Relaxed crystal structures

FePtO4 (Cmmm), relaxed in r2SCAN+U:
{"group": "Cmmm", "cell": {"a": 6.368, "b": 6.589, "c": 3.065}, "sites": [["Fe", "2a", 0, 0, 0], ["Pt", "2c", 0.5, 0, 0.5], ["O", "4h", 0.1928, 0, 0.5], ["O", "4i", 0, 0.3096, 0]]}

FePtO4 (I41md), relaxed in r2SCAN+U:
{"group": "I4_1md", "cell": {"a": 6.414, "c": 6.243}, "sites": [["Pt", "4a", 0, 0, 0], ["Fe", "4a", 0, 0, 0.483], ["O", "8b", 0, 0.3045, 0.491], ["O", "8b", 0, 0.3052, 0.9961]]}
